Relaxed surfaces of Mn3Ir (Pm-3m)

Miller indices refer to the conventional cell with roughly a = 3.8 Å. A slab's termination, or an adsorbate's site, needn't be the most stable one. Unless it was free, the lattice is the bulk crystal's, which may come from another functional.

A (111) slab (5 Ir and 15 Mn atoms, net moment 20 μB), relaxed in r2SCAN:
20
Lattice="5.3686 0 0 2.5948 4.6999 0 0 0 23.1311" pbc="T T F"
Mn 5.375 1.583 7.061
Mn 3.983 3.941 7.061
Mn 6.656 3.928 7.201
Ir 2.676 1.579 7.282
Mn 1.215 0.717 9.34
Ir 5.206 3.072 9.34
Mn 3.927 0.734 9.366
Mn 2.541 3.083 9.366
Mn 3.803 2.244 11.566
Mn 6.487 2.244 11.566
Mn 5.1 4.594 11.566
Ir 7.784 4.594 11.566
Ir 2.399 1.416 13.791
Mn 5.065 1.406 13.765
Mn 3.679 3.754 13.765
Mn 6.391 3.772 13.791
Ir 4.929 2.909 15.849
Mn 0.95 0.56 15.93
Mn 3.622 0.548 16.07
Mn 2.23 2.906 16.07

A (100) slab (3 Ir and 9 Mn atoms, net moment 12.1 μB), relaxed in r2SCAN with the first 4 atoms held:
12
Lattice="3.7323 0 0 0 3.8589 0 0 0 23.9673" pbc="T T F"
Ir 0 0 11.019
Mn 1.866 1.929 11.019
Mn 1.866 0 12.948
Mn 0 1.929 12.948
Mn 1.866 1.929 6.941
Ir 0 0 7.28
Mn 1.866 0 9.057
Mn 0 1.929 9.056
Ir 0 0 14.899
Mn 1.866 1.929 14.889
Mn 0 1.929 16.706
Mn 1.866 0 16.833

A (221) slab (16 Ir and 48 Mn atoms, net moment 66 μB), relaxed in r2SCAN:
64
Lattice="5.4573 0 0 0 15.8955 0 0 0 24.5712" pbc="T T F"
Mn 0 15.026 7.161
Ir 2.729 14.876 7.325
Mn 1.367 12.701 7.684
Mn 4.091 12.701 7.684
Mn 1.373 4.94 7.848
Mn 4.085 4.94 7.848
Mn 0 2.661 8.457
Ir 0 10.547 8.542
Mn 2.729 10.509 8.456
Ir 2.729 2.748 8.582
Mn 1.361 8.248 8.926
Mn 4.097 8.248 8.926
Mn 1.379 0.474 8.981
Mn 4.078 0.474 8.981
Ir 0 14.054 9.634
Mn 2.729 14.035 9.676
Mn 0 6.104 9.808
Ir 2.729 6.118 9.76
Mn 1.363 11.825 10.329
Mn 4.094 11.825 10.329
Mn 1.359 3.887 10.425
Mn 4.098 3.887 10.425
Mn 0 9.537 10.95
Ir 2.729 9.535 10.938
Ir 0 1.647 11.013
Mn 2.729 1.635 11.02
Mn 1.362 15.308 11.587
Mn 4.095 15.308 11.587
Mn 1.354 7.394 11.695
Mn 4.104 7.394 11.695
Mn 0 13.067 12.244
Ir 2.729 13.079 12.24
Ir 0 5.143 12.332
Mn 2.729 5.155 12.327
Mn 1.375 10.829 12.876
Mn 4.082 10.829 12.876
Mn 1.366 2.914 12.984
Mn 4.091 2.914 12.984
Mn 0 0.692 13.551
Ir 2.729 0.68 13.558
Ir 0 8.687 13.633
Mn 2.729 8.685 13.622
Mn 1.369 14.336 14.146
Mn 4.088 14.336 14.146
Mn 1.366 6.397 14.242
Mn 4.092 6.397 14.242
Ir 0 12.105 14.811
Mn 2.729 12.118 14.763
Mn 0 4.188 14.895
Ir 2.729 4.168 14.938
Mn 1.349 1.853 15.59
Mn 4.108 1.853 15.59
Mn 1.368 9.974 15.645
Mn 4.089 9.974 15.645
Ir 2.729 7.675 16.029
Ir 0 15.475 15.989
Mn 0 7.713 16.115
Mn 2.729 15.561 16.114
Mn 1.356 13.282 16.723
Mn 4.101 13.282 16.723
Mn 1.362 5.521 16.887
Mn 4.095 5.521 16.887
Ir 0 3.346 17.246
Mn 2.729 3.197 17.411

A (110) slab (4 Ir and 12 Mn atoms, net moment 16.5 μB), relaxed in r2SCAN with the first 8 atoms held:
16
Lattice="3.7323 0 0 0 5.4573 0 0 0 23.8703" pbc="T T F"
Ir 0 0 9.889
Mn 0 2.729 9.889
Mn 1.866 1.364 11.253
Mn 1.866 4.093 11.253
Mn 0 0 12.617
Ir 0 2.729 12.617
Mn 1.866 1.364 13.982
Mn 1.866 4.093 13.982
Mn 0 0 7.149
Ir 0 2.729 7.355
Mn 1.866 1.365 8.458
Mn 1.866 4.093 8.458
Ir 0 0 15.391
Mn 0 2.729 15.361
Mn 1.866 1.35 16.732
Mn 1.866 4.108 16.732
